Relaxed structures from a DFT study of SiO adsorbed on Si-terminated NiSi2(111)

They can include metastable forms and reference structures, such as a clean host or a free molecule. Learned potentials proposed many of the starting structures, and made any amorphous part.

A slab (Ni36OSi73), relaxed in rev-vdW-DF2 with the first 54 atoms held:
110
Lattice="11.5344 0 0 -5.7672 9.9891 0 0 0 25" pbc="T T F"
Si 0 2.22 6
Si 3.845 2.22 6
Si 7.69 2.22 6
Si -1.922 5.55 6
Si 1.922 5.55 6
Si 5.767 5.55 6
Si -3.845 8.879 6
Si 0 8.879 6
Si 3.845 8.879 6
Ni 1.922 1.11 6.785
Ni 5.767 1.11 6.785
Ni 9.612 1.11 6.785
Ni 0 4.44 6.785
Ni 3.845 4.44 6.785
Ni 7.69 4.44 6.785
Ni -1.922 7.769 6.785
Ni 1.922 7.769 6.785
Ni 5.767 7.769 6.785
Si 0 0 7.57
Si 3.845 0 7.57
Si 7.69 0 7.57
Si -1.922 3.33 7.57
Si 1.922 3.33 7.57
Si 5.767 3.33 7.57
Si -3.845 6.659 7.57
Si 0 6.659 7.57
Si 3.845 6.659 7.57
Si 1.922 1.11 9.139
Si 5.767 1.11 9.139
Si 9.612 1.11 9.139
Si 0 4.44 9.139
Si 3.845 4.44 9.139
Si 7.69 4.44 9.139
Si -1.922 7.769 9.139
Si 1.922 7.769 9.139
Si 5.767 7.769 9.139
Ni 0 0 9.924
Ni 3.845 0 9.924
Ni 7.69 0 9.924
Ni -1.922 3.33 9.924
Ni 1.922 3.33 9.924
Ni 5.767 3.33 9.924
Ni -3.845 6.659 9.924
Ni 0 6.659 9.924
Ni 3.845 6.659 9.924
Si 0 2.22 10.709
Si 3.845 2.22 10.709
Si 7.69 2.22 10.709
Si -1.922 5.55 10.709
Si 1.922 5.55 10.709
Si 5.767 5.55 10.709
Si -3.845 8.879 10.709
Si 0 8.879 10.709
Si 3.845 8.879 10.709
Si -1.89 3.311 12.279
Si 1.952 3.3 12.273
Si 5.801 3.308 12.281
Si -3.81 6.64 12.281
Si 0.028 6.64 12.275
Si 3.885 6.636 12.279
Si -5.727 9.977 12.273
Si -1.905 9.979 12.269
Si 1.953 9.975 12.275
Ni 1.956 5.505 13.041
Ni 0.003 8.877 13.033
Ni 3.9 8.872 13.041
Ni 0.033 2.2 13.083
Ni 3.878 2.203 13.076
Ni 7.727 2.193 13.065
Ni -1.881 5.53 13.065
Ni 5.805 5.527 13.059
Ni -3.814 8.859 13.076
Si 1.952 7.752 13.715
Si 1.959 1.089 13.876
Si 5.803 1.093 13.87
Si 9.649 1.089 13.877
Si 0.037 4.418 13.877
Si 3.884 4.425 13.864
Si 7.732 4.415 13.863
Si -1.89 7.747 13.87
Si 5.799 7.742 13.865
Si 1.97 5.511 15.433
Si 0.032 8.861 15.417
Si 3.902 8.857 15.433
Si 0.054 2.188 15.473
Si 3.912 2.192 15.463
Si 7.747 2.198 15.457
Si -1.875 5.51 15.458
Si 5.839 5.507 15.46
Si -3.788 8.834 15.463
Ni 1.957 7.749 15.928
Ni 1.988 1.071 16.181
Ni 5.839 1.074 16.187
Ni 9.662 1.072 16.197
Ni 0.058 4.415 16.195
Ni 3.905 4.427 16.171
Ni 7.748 4.406 16.172
Ni -1.856 7.724 16.188
Ni 5.808 7.723 16.172
Si -1.869 3.299 16.912
Si 1.989 3.311 16.902
Si 5.817 3.298 16.915
Si -3.793 6.631 16.916
Si 3.838 6.663 16.933
Si -5.719 9.94 16.902
Si -1.847 9.945 16.904
Si 0.122 6.653 16.97
Si 1.988 9.886 16.969
Si 1.77 7.857 18.408
O 3.263 6.994 18.48

A slab (Ni36OSi73), relaxed in rev-vdW-DF2 with the first 54 atoms held:
110
Lattice="11.5344 0 0 -5.7672 9.9891 0 0 0 25" pbc="T T F"
Si 0 2.22 6
Si 3.845 2.22 6
Si 7.69 2.22 6
Si -1.922 5.55 6
Si 1.922 5.55 6
Si 5.767 5.55 6
Si -3.845 8.879 6
Si 0 8.879 6
Si 3.845 8.879 6
Ni 1.922 1.11 6.785
Ni 5.767 1.11 6.785
Ni 9.612 1.11 6.785
Ni 0 4.44 6.785
Ni 3.845 4.44 6.785
Ni 7.69 4.44 6.785
Ni -1.922 7.769 6.785
Ni 1.922 7.769 6.785
Ni 5.767 7.769 6.785
Si 0 0 7.57
Si 3.845 0 7.57
Si 7.69 0 7.57
Si -1.922 3.33 7.57
Si 1.922 3.33 7.57
Si 5.767 3.33 7.57
Si -3.845 6.659 7.57
Si 0 6.659 7.57
Si 3.845 6.659 7.57
Si 1.922 1.11 9.139
Si 5.767 1.11 9.139
Si 9.612 1.11 9.139
Si 0 4.44 9.139
Si 3.845 4.44 9.139
Si 7.69 4.44 9.139
Si -1.922 7.769 9.139
Si 1.922 7.769 9.139
Si 5.767 7.769 9.139
Ni 0 0 9.924
Ni 3.845 0 9.924
Ni 7.69 0 9.924
Ni -1.922 3.33 9.924
Ni 1.922 3.33 9.924
Ni 5.767 3.33 9.924
Ni -3.845 6.659 9.924
Ni 0 6.659 9.924
Ni 3.845 6.659 9.924
Si 0 2.22 10.709
Si 3.845 2.22 10.709
Si 7.69 2.22 10.709
Si -1.922 5.55 10.709
Si 1.922 5.55 10.709
Si 5.767 5.55 10.709
Si -3.845 8.879 10.709
Si 0 8.879 10.709
Si 3.845 8.879 10.709
Si -1.895 3.314 12.279
Si 1.955 3.299 12.273
Si 5.807 3.315 12.279
Si 0.029 6.648 12.271
Si 3.883 6.646 12.271
Si -3.81 6.669 12.27
Si -5.734 9.963 12.276
Si -1.886 9.966 12.276
Si 1.957 9.971 12.284
Ni 0.033 2.185 13.044
Ni 3.883 2.188 13.044
Ni 1.958 5.529 13.036
Ni -1.901 5.552 13.044
Ni 5.819 5.554 13.044
Ni 7.725 2.203 13.065
Ni 3.882 8.85 13.076
Ni -3.805 8.885 13.105
Ni 0.037 8.851 13.076
Si 0.025 4.416 13.782
Si 3.896 4.418 13.782
Si 1.962 1.121 13.914
Si 5.804 1.086 13.859
Si 9.653 1.086 13.859
Si 7.729 4.43 13.856
Si 1.961 7.741 13.852
Si -1.887 7.758 13.892
Si 5.811 7.76 13.891
Si 0.039 2.184 15.444
Si 3.923 2.184 15.444
Si -1.891 5.539 15.431
Si 1.982 5.499 15.396
Si 5.854 5.538 15.431
Si 7.749 2.183 15.452
Si 0.058 8.814 15.48
Si 3.906 8.812 15.481
Si -3.787 8.896 15.499
Ni 0.006 4.402 16.027
Ni 3.956 4.403 16.027
Ni 1.982 7.697 16.141
Ni 5.833 1.055 16.162
Ni 9.665 1.054 16.162
Ni 1.982 1.169 16.25
Ni 7.75 4.401 16.167
Ni -1.876 7.752 16.213
Ni 5.841 7.751 16.213
Si 0.064 0 16.921
Si 3.896 -0.001 16.921
Si -1.844 3.306 16.879
Si 5.806 3.307 16.878
Si -3.787 6.613 16.903
Si 1.979 9.945 16.882
Si 1.98 3.481 16.968
Si 0.066 6.59 16.983
Si 3.893 6.589 16.984
O 1.979 4.34 18.426
Si 1.978 6.01 18.701
